Relaxed point defects in In2STe (R3m)

Each is one defect in a periodic cell, named by the atoms that it adds and removes. Nearby atoms may have rearranged, and its site needn't be the most stable one. Unless it was free, the lattice is the bulk crystal's, which may come from another functional.

S in place of one In atom (In23S13Te12, charge -1), relaxed in r2SCAN+rVV10:
48
Lattice="-8.1909 2.3645 -8.4674 -2.0477 -8.2758 -8.4674 -10.2386 1.1823 8.4674" pbc="T T T"
S -10.988 -5.674 -14.933
Te -10.236 -4.105 -13.242
S -10.213 -5.857 -9.472
S -6.123 -5.905 -9.477
S -12.188 -2.31 -9.424
S -8.2 -2.324 -9.409
In -12.261 -4.687 -8.41
In -8.163 -4.71 -8.408
In -14.286 -1.157 -8.431
In -16.353 -4.666 -8.322
In -10.187 -1.093 -8.278
In -6.141 -1.143 -8.343
In -18.358 -1.337 -5.831
In -4.057 -4.724 -5.736
In -8.192 -4.754 -5.636
In -12.304 -4.704 -5.643
In -14.335 -1.159 -5.647
In -12.071 2.293 -5.586
In -16.527 -4.799 -5.531
In -6.159 -1.078 -5.543
In -10.182 -0.958 -5.469
Te -14.328 -5.96 -4.201
Te -10.268 -5.968 -4.192
Te -6.081 -5.902 -4.222
Te -4.048 -2.407 -4.183
Te -12.28 -2.343 -4.188
Te -14.338 1.223 -4.21
Te -16.378 -2.356 -4.149
Te -8.182 -2.408 -4.141
Te -6.255 1.208 -4.047
Te -10.387 1.14 -3.729
S -12.239 -4.568 -1.194
S -8.091 -4.746 -1.082
S -10.186 -1.158 -1.056
S -2.027 -1.177 -1.071
S -14.362 -1.094 -1.063
S -6.103 -1.166 -1.007
S -16.345 2.411 -0.999
S -12.294 2.455 -0.994
In -12.255 -6.93 -0.334
In -10.131 -3.527 -0.109
In -12.266 0.044 -0.065
In -14.32 -3.472 -0.034
In -8.152 0.036 0.016
In -4.043 0.01 0.09
In -12.314 -0.011 2.723
In -8.23 -0.068 2.794
Te -10.33 -1.362 4.176

S in place of one In atom (In23S13Te12, charge -3), loosely relaxed in r2SCAN+rVV10:
48
Lattice="-8.1909 2.3645 -8.4674 -2.0477 -8.2758 -8.4674 -10.2386 1.1823 8.4674" pbc="T T T"
Te -10.189 -3.679 -12.857
S -6.137 -5.799 -9.492
S -12.296 -2.396 -9.506
S -10.182 -5.834 -9.449
S -8.284 -2.185 -9.376
In -16.396 -4.733 -8.504
In -14.3 -1.2 -8.491
In -12.214 -4.654 -8.389
In -8.142 -4.581 -8.426
In -10.296 -0.843 -8.413
In -6.569 -0.491 -8.344
S -8.395 1.256 -7.653
In -4.077 -4.863 -5.906
In -6.031 -1.228 -5.757
In -16.417 -4.732 -5.708
In -8.203 -4.694 -5.655
In -14.293 -1.223 -5.728
In -10.399 -1.147 -5.661
In -12.246 -4.694 -5.622
In -8.137 1.991 -5.387
Te -6.11 -5.908 -4.258
Te -4.075 -2.557 -4.306
Te -8.204 -2.275 -4.268
Te -14.27 1.187 -4.329
Te -14.33 -5.921 -4.223
Te -16.385 -2.347 -4.226
Te -10.209 -5.876 -4.111
Te -12.357 -2.377 -4.076
Te -5.948 1.043 -4.007
Te -10.383 1.153 -4.006
S -2.649 -1.371 -1.497
S -15.857 2.29 -1.464
S -12.189 -4.614 -1.126
S -8.159 -4.688 -1.039
S -14.343 -1.097 -0.963
S -10.206 -1.086 -1.025
S -6.262 -1.129 -0.901
S -12.165 2.407 -0.894
In -14.161 -3.465 -0.185
In -10.274 -3.507 -0.082
In -4.047 0.038 -0.105
In -12.323 -0.015 0.003
In -8.249 0.085 0.098
In -10.195 -3.507 2.695
In -4.002 0.017 2.673
In -12.27 -0.038 2.787
In -8.237 0.038 2.865
Te -10.248 -1.221 4.347

S in place of one In atom (In23S13Te12, charge -5), loosely relaxed in r2SCAN+rVV10:
48
Lattice="-8.1909 2.3645 -8.4674 -2.0477 -8.2758 -8.4674 -10.2386 1.1823 8.4674" pbc="T T T"
Te -10.242 -3.865 -12.64
S -5.984 -5.568 -9.555
S -12.426 -2.379 -9.581
S -10.135 -5.854 -9.469
S -8.097 -2.24 -9.478
In -12.251 -4.693 -8.518
In -8.077 -4.595 -8.517
In -10.33 -1.126 -8.463
In -14.446 -1.317 -8.408
In -16.538 -4.753 -8.254
S -8.157 1.337 -6.508
In -12.245 -4.577 -5.757
In -8.113 -4.615 -5.767
In -6.341 -0.636 -5.731
In -10.161 -0.396 -5.716
In -11.893 2.071 -5.704
In -14.312 -1.218 -5.633
In -3.911 -4.773 -5.549
In -18.54 -1.303 -5.482
In -16.668 -4.7 -5.431
Te -6.133 -6.008 -4.375
Te -8.265 -2.19 -4.408
Te -14.288 -5.809 -4.306
Te -10.196 -5.85 -4.315
Te -4.234 -2.318 -4.299
Te -12.139 -2.247 -4.267
Te -14.29 1.238 -4.31
Te -16.345 -2.273 -4.042
Te -5.92 1.082 -3.601
Te -10.458 1.145 -3.347
S -2.187 -1.232 -1.294
S -16.279 2.352 -1.246
S -8.317 -4.846 -0.97
S -6.337 -1.42 -1.037
S -14.209 -1.146 -1.034
S -12.272 -4.898 -0.909
S -10.271 -1.362 -0.926
S -12.387 2.454 -0.86
In -8.225 -0.034 -0.065
In -4.204 0.107 -0.129
In -12.219 0.026 0.011
In -16.261 0.069 0.012
In -14.235 -3.491 0.14
In -10.27 -3.682 0.208
In -8.19 0.013 2.711
In -12.373 0.028 2.796
Te -10.257 -1.13 4.232
In -10.306 0.879 8.144
